Relaxed crystal structures

Si2CO2 (I41/amd), relaxed in r2SCAN+rVV10:
{"group": "I4_1/amd", "origin": 2, "cell": {"a": 2.936, "c": 25.455}, "sites": [["Si", "8e", 0, 0.25, 0.168], ["C", "4a", 0, 0.75, 0.125], ["O", "8e", 0, 0.25, 0.3002]]}

Si2CO2 (C2), relaxed in r2SCAN+rVV10:
{"group": "C2", "cell": {"a": 8.413, "b": 8.416, "c": 6.735, "beta": 108.54}, "sites": [["Si", "4c", 0.2563, -0.0013, 0.0066], ["Si", "2a", 0, 0.2541, 0], ["Si", "2a", 0, 0.7454, 0], ["Si", "4c", 0.0844, 0, 0.3477], ["Si", "4c", 0.3382, 0.2547, 0.3468], ["C", "4c", 0.1709, 0.1255, 0.1854], ["C", "4c", 0.9177, 0.8768, 0.169], ["O", "4c", 0.4053, 0.8708, 0.1227], ["O", "4c", 0.1576, 0.6252, 0.1156], ["O", "4c", 0.2222, 0.8772, 0.5009], ["O", "2b", 0, 0.0986, 0.5], ["O", "2b", 0, 0.6558, 0.5]]}

Si2CO2 (R3m), relaxed in r2SCAN+rVV10:
{"group": "R3m", "cell": {"a": 3.116, "c": 17.371}, "sites": [["O", "3a", 0, 0, 0], ["Si", "3a", 0, 0, 0.0942], ["C", "3a", 0, 0, 0.2049], ["Si", "3a", 0, 0, 0.9063], ["O", "3a", 0, 0, 0.7597]]}

SiO2 (P63/mmc), relaxed in r2SCAN+rVV10:
{"group": "P6_3/mmc", "cell": {"a": 3.101, "c": 6.552}, "sites": [["Si", "2b", 0, 0, 0.25], ["O", "2a", 0, 0, 0], ["O", "2c", "1/3", "2/3", 0.25]]}

Si2CO2 (C2), relaxed in r2SCAN+rVV10:
{"group": "C2", "cell": {"a": 8.627, "b": 8.699, "c": 24.339, "beta": 89.97}, "sites": [["C", "2a", 0, 0, 0], ["C", "2a", 0, 0.499, 0], ["C", "4c", 0.2505, 0.2498, -0.0002], ["Si", "4c", 0.8749, 0.1247, 0.045], ["Si", "4c", 0.1247, 0.8749, 0.045], ["Si", "4c", 0.1252, 0.3744, 0.0447], ["Si", "4c", 0.375, 0.1246, 0.0447], ["C", "4c", -0.0001, 0.2494, 0.0898], ["C", "4c", 0.0001, 0.7497, 0.0897], ["C", "4c", 0.2496, -0.0004, 0.0897], ["C", "4c", 0.7499, -0.0002, 0.0898], ["Si", "4c", 0.1259, 0.1255, 0.1341], ["Si", "4c", 0.869, 0.869, 0.1339], ["Si", "4c", 0.8806, 0.3803, 0.1338], ["Si", "4c", 0.6238, 0.1238, 0.1341], ["C", "4c", -0.0064, -0.0066, 0.1799], ["C", "4c", 0.7559, 0.2558, 0.1798], ["O", "4c", 0.2477, 0.2471, 0.1649], ["O", "4c", 0.0018, 0.5023, 0.1648], ["Si", "4c", 0.8748, 0.1248, 0.2236], ["Si", "4c", 0.1249, 0.8747, 0.2235], ["O", "4c", 0.0038, 0.2166, 0.2617], ["O", "4c", 0.2119, -0.0039, 0.2646], ["O", "4c", 0.7461, 0.0335, 0.2621], ["O", "4c", 0.5384, 0.254, 0.2649], ["Si", "4c", 0.1199, 0.1204, 0.3025], ["Si", "4c", 0.1304, 0.63, 0.303], ["O", "4c", 0.0036, 0.0393, 0.3465], ["O", "4c", 0.2481, 0.2098, 0.3387], ["O", "4c", 0.747, 0.2115, 0.3467], ["O", "4c", 0.0021, 0.5405, 0.3392], ["Si", "4c", 0.876, 0.126, 0.3843], ["Si", "4c", 0.8742, 0.6249, 0.3784], ["O", "4c", 0.9624, 0.2513, 0.4225], ["O", "4c", 0.2904, 0.5018, 0.4231], ["O", "4c", 0.7947, 0.4995, 0.4186], ["O", "4c", 0.9527, 0.7501, 0.4189], ["Si", "4c", 0.8768, 0.3788, 0.4601], ["Si", "4c", 0.3732, 0.3722, 0.4603], ["O", "2b", 0, 0.9512, 0.5], ["O", "2b", 0, 0.4639, 0.5], ["O", "4c", 0.2478, 0.2932, 0.5007]]}

Si2CO2 (P3), relaxed in r2SCAN+rVV10:
{"group": "P3", "cell": {"a": 5.246, "c": 40.303}, "sites": [["O", "1a", 0, 0, 0.0076], ["C", "1b", "1/3", "2/3", 0.0001], ["C", "1c", "2/3", "1/3", 1.0034], ["Si", "3d", 0.3451, 0.0077, 0.0175], ["C", "3d", 0.3296, -0.0036, 0.0641], ["Si", "3d", 0.6668, 0.0013, 0.0801], ["C", "3d", 0.6669, 0.0008, 0.1267], ["Si", "1a", 0, 0, 0.1427], ["Si", "1b", "1/3", "2/3", 0.1425], ["Si", "1c", "2/3", "1/3", 0.1427], ["C", "1a", 0, 0, 0.1896], ["C", "1b", "1/3", "2/3", 0.1891], ["C", "1c", "2/3", "1/3", 0.1892], ["Si", "3d", 0.3349, -0.0001, 0.2052], ["C", "3d", 0.3359, -0.0001, 0.2519], ["Si", "3d", 0.6683, 0, 0.2675], ["O", "3d", 0.7093, 0, 0.3081], ["Si", "1a", 0, 0, 0.3232], ["O", "1a", 0, 0, 0.3624], ["Si", "1a", 0, 0, 0.4023], ["O", "3d", 0.2027, 0.3334, 0.415], ["Si", "1b", "1/3", "2/3", 0.4278], ["O", "1b", "1/3", "2/3", 0.4675], ["Si", "1b", "1/3", "2/3", 0.5073], ["O", "3d", 0.5356, 0.5355, 0.5201], ["Si", "1c", "2/3", "1/3", 0.5331], ["O", "1c", "2/3", "1/3", 0.5728], ["Si", "1c", "2/3", "1/3", 0.6125], ["O", "3d", 0.3332, 0.2022, 0.6253], ["Si", "1a", 0, 0, 0.6383], ["O", "1a", 0, 0, 0.678], ["Si", "1a", 0, 0, 0.7178], ["O", "3d", 0.1309, 0.3334, 0.7306], ["Si", "1b", "1/3", "2/3", 0.7435], ["O", "1b", "1/3", "2/3", 0.7832], ["Si", "1b", "1/3", "2/3", 0.823], ["O", "3d", 0.5359, 0.5358, 0.8358], ["Si", "1c", "2/3", "1/3", 0.8487], ["O", "1c", "2/3", "1/3", 0.8884], ["Si", "1c", "2/3", "1/3", 0.9282], ["O", "3d", 0.4483, 0.4519, 0.9396], ["Si", "1b", "1/3", "2/3", 0.953]]}

Si2CO2 (P21), relaxed in r2SCAN+rVV10:
{"group": "P2_1", "cell": {"a": 4.908, "b": 4.965, "c": 5.606, "beta": 115.85}, "sites": [["Si", "2a", 1.0044, 0.2896, 0.3507], ["Si", "2a", 0.3076, 0.2815, 0.9603], ["C", "2a", 0.9001, 0.6287, 0.3426], ["O", "2a", 0.3367, 0.6236, 0.9089], ["O", "2a", 0.2233, 0.2306, 0.2027]]}

Si2CO2 (P21), relaxed in r2SCAN+rVV10:
{"group": "P2_1", "cell": {"a": 5.363, "b": 4.992, "c": 34.882, "beta": 90.29}, "sites": [["Si", "2a", 0.8331, -0.015, 0], ["C", "2a", 0.8345, 0.3621, 0.0004], ["Si", "2a", 0.3332, -0.0156, 0.0437], ["C", "2a", 0.3357, 0.3619, 0.0443], ["Si", "2a", 0.6682, 0.4846, 0.0441], ["C", "2a", 0.666, 0.8618, 0.0441], ["Si", "2a", 0.8344, -0.0182, 0.0883], ["C", "2a", 0.8366, 0.3615, 0.0884], ["Si", "2a", 0.1712, 0.4862, 0.0885], ["C", "2a", 0.1674, 0.8628, 0.0871], ["Si", "2a", 0.3257, -0.0227, 0.1331], ["C", "2a", 0.3424, 0.3567, 0.1336], ["Si", "2a", 0.668, 0.4855, 0.1313], ["C", "2a", 0.6604, 0.8603, 0.1332], ["Si", "2a", 0.8426, -0.0143, 0.1752], ["O", "2a", 0.8563, 0.3432, 0.168], ["Si", "2a", 0.1667, 0.5, 0.1749], ["C", "2a", 0.1437, 0.8495, 0.1721], ["O", "2a", 0.7004, 0.9557, 0.2162], ["O", "2a", 0.2409, 0.3729, 0.2165], ["Si", "2a", 0.1435, 0.4497, 0.2591], ["Si", "2a", 0.8209, 0.9578, 0.2594], ["O", "2a", 0.9127, 0.257, 0.2698], ["O", "2a", 0.0557, 0.7574, 0.2598], ["O", "2a", 0.3613, 0.4233, 0.2908], ["O", "2a", 0.6284, 0.8643, 0.2914], ["Si", "2a", 0.4751, 0.6581, 0.3177], ["O", "2a", 0.2576, 0.8352, 0.3372], ["O", "2a", 0.6403, 0.5105, 0.3499], ["Si", "2a", 0.1637, 0.9641, 0.3768], ["Si", "2a", 0.8401, 0.4747, 0.3842], ["O", "2a", 0.9578, 0.7635, 0.3945], ["O", "2a", 0.0474, 0.2596, 0.3701], ["O", "2a", 0.3963, 0.9828, 0.4062], ["O", "2a", 0.7131, 0.3677, 0.423], ["Si", "2a", 0.499, 0.1751, 0.4398], ["O", "2a", 0.2732, 0.3592, 0.4555], ["O", "2a", 0.6108, 0.9915, 0.4738], ["Si", "2a", 0.1637, 0.47, 0.4955], ["O", "2a", 0.0429, 0.7623, 0.4887]]}

Si2CO2 (Cmc21), relaxed in r2SCAN+rVV10:
{"group": "Cmc2_1", "cell": {"a": 2.915, "b": 15.646, "c": 4.941}, "sites": [["Si", "4a", 0, 0.2777, 0], ["C", "4a", 0, 0.2836, 0.3759], ["Si", "4a", 0, 0.3912, 0.5351], ["O", "4a", 0, 0.3736, 0.8635], ["O", "4a", 0, 0.0626, 0.9654]]}

Si2CO2 (P1), relaxed in r2SCAN+rVV10:
{"group": "P1", "cell": {"a": 5.221, "b": 5.242, "c": 39.709, "alpha": 89.92, "beta": 89.96, "gamma": 119.87}, "sites": [["O", "1a", 0, 0, 0.0076], ["C", "1a", 0.3335, 0.6672, 0], ["C", "1a", 0.6662, 0.3333, 0.0033], ["Si", "1a", 0.345, 0.0076, 0.0177], ["Si", "1a", 0.9926, 0.3374, 0.0177], ["Si", "1a", 0.6626, 0.6547, 0.0177], ["C", "1a", 0.3297, 0.9955, 0.065], ["C", "1a", 0.0036, 0.3323, 0.0649], ["C", "1a", 0.6669, 0.6695, 0.065], ["Si", "1a", 0.667, 0.0002, 0.0812], ["Si", "1a", -0.001, 0.6643, 0.0812], ["Si", "1a", 0.3349, 0.3321, 0.0812], ["C", "1a", 0.6668, -0.0012, 0.1286], ["C", "1a", -0.0008, 0.6641, 0.1286], ["C", "1a", 0.3339, 0.3312, 0.1286], ["Si", "1a", 0.0002, -0.0022, 0.1448], ["Si", "1a", 0.3336, 0.6644, 0.1446], ["Si", "1a", 0.6669, 0.3311, 0.1448], ["C", "1a", -0.0001, -0.003, 0.1924], ["C", "1a", 0.3333, 0.6636, 0.1919], ["C", "1a", 0.6666, 0.3303, 0.192], ["Si", "1a", 0.3352, -0.0034, 0.2082], ["Si", "1a", 0.0003, 0.3317, 0.2082], ["Si", "1a", 0.6652, 0.6618, 0.2082], ["C", "1a", 0.3357, -0.0042, 0.2556], ["C", "1a", -0.0001, 0.3318, 0.2557], ["C", "1a", 0.664, 0.6601, 0.2557], ["Si", "1a", 0.6683, -0.0044, 0.2715], ["Si", "1a", 0.0002, 0.6639, 0.2715], ["Si", "1a", 0.3319, 0.3273, 0.2715], ["O", "1a", 0.7084, -0.005, 0.3128], ["O", "1a", 0.0006, 0.7042, 0.3127], ["O", "1a", 0.2914, 0.2855, 0.3127], ["Si", "1a", 0.0003, -0.0053, 0.3281], ["O", "1a", 0.0044, -0.0062, 0.3679], ["Si", "1a", 0.9355, -0.0042, 0.4074], ["O", "1a", 0.0667, 0.3308, 0.4195], ["O", "1a", 0.582, 0.8189, 0.4126], ["O", "1a", 0.0938, 0.8426, 0.4273], ["Si", "1a", 0.27, 0.6641, 0.4324], ["O", "1a", 0.3398, 0.6613, 0.4718], ["Si", "1a", 0.2656, 0.6615, 0.5112], ["O", "1a", 0.4237, 0.5088, 0.5313], ["O", "1a", 0.3943, -0.004, 0.5236], ["O", "1a", 0.9107, 0.4828, 0.516], ["Si", "1a", 0.5999, 0.3301, 0.5362], ["O", "1a", 0.6737, 0.3295, 0.5755], ["Si", "1a", 0.5995, 0.3294, 0.6149], ["O", "1a", 0.2445, 0.1505, 0.6197], ["O", "1a", 0.7577, 0.1767, 0.6349], ["O", "1a", 0.7281, 0.6638, 0.6273], ["Si", "1a", -0.0662, -0.0021, 0.6399], ["O", "1a", 0.0077, -0.0024, 0.6792], ["Si", "1a", -0.0665, -0.0021, 0.7186], ["O", "1a", 0.0621, 0.3324, 0.731], ["O", "1a", 0.5786, 0.8192, 0.7235], ["O", "1a", 0.0917, 0.8453, 0.7387], ["Si", "1a", 0.2677, 0.6664, 0.7436], ["O", "1a", 0.3415, 0.6659, 0.7829], ["Si", "1a", 0.2659, 0.6641, 0.8223], ["O", "1a", 0.4219, 0.5092, 0.8423], ["O", "1a", 0.3958, -0.002, 0.835], ["O", "1a", 0.9106, 0.4868, 0.8269], ["Si", "1a", 0.6006, 0.333, 0.8473], ["O", "1a", 0.6743, 0.3349, 0.8865], ["Si", "1a", 0.667, 0.3343, 0.927], ["O", "1a", 0.4442, 0.4497, 0.9383], ["O", "1a", 0.5513, 0.9978, 0.9386], ["O", "1a", 0.0031, 0.5569, 0.9387], ["Si", "1a", 0.3336, 0.6682, 0.9521]]}

Si2CO2 (Pnma), relaxed in r2SCAN+rVV10:
{"group": "Pnma", "cell": {"a": 4.929, "b": 8.94, "c": 15.318}, "sites": [["Si", "4c", 0.1567, 0.25, 0.0211], ["Si", "4c", 0.1886, 0.25, 0.3664], ["Si", "8d", 0.1566, 0.5896, 0.3638], ["Si", "8d", 0.1889, 0.0773, 0.1913], ["C", "4c", 0.3098, 0.25, 0.1324], ["C", "8d", 0.1896, 0.575, 0.8084], ["O", "4c", 0.273, 0.25, 0.818], ["O", "4c", 0.3279, 0.25, 0.4637], ["O", "8d", 0.1727, 0.0655, 0.6413], ["O", "8d", 0.247, 0.1032, 0.9652]]}
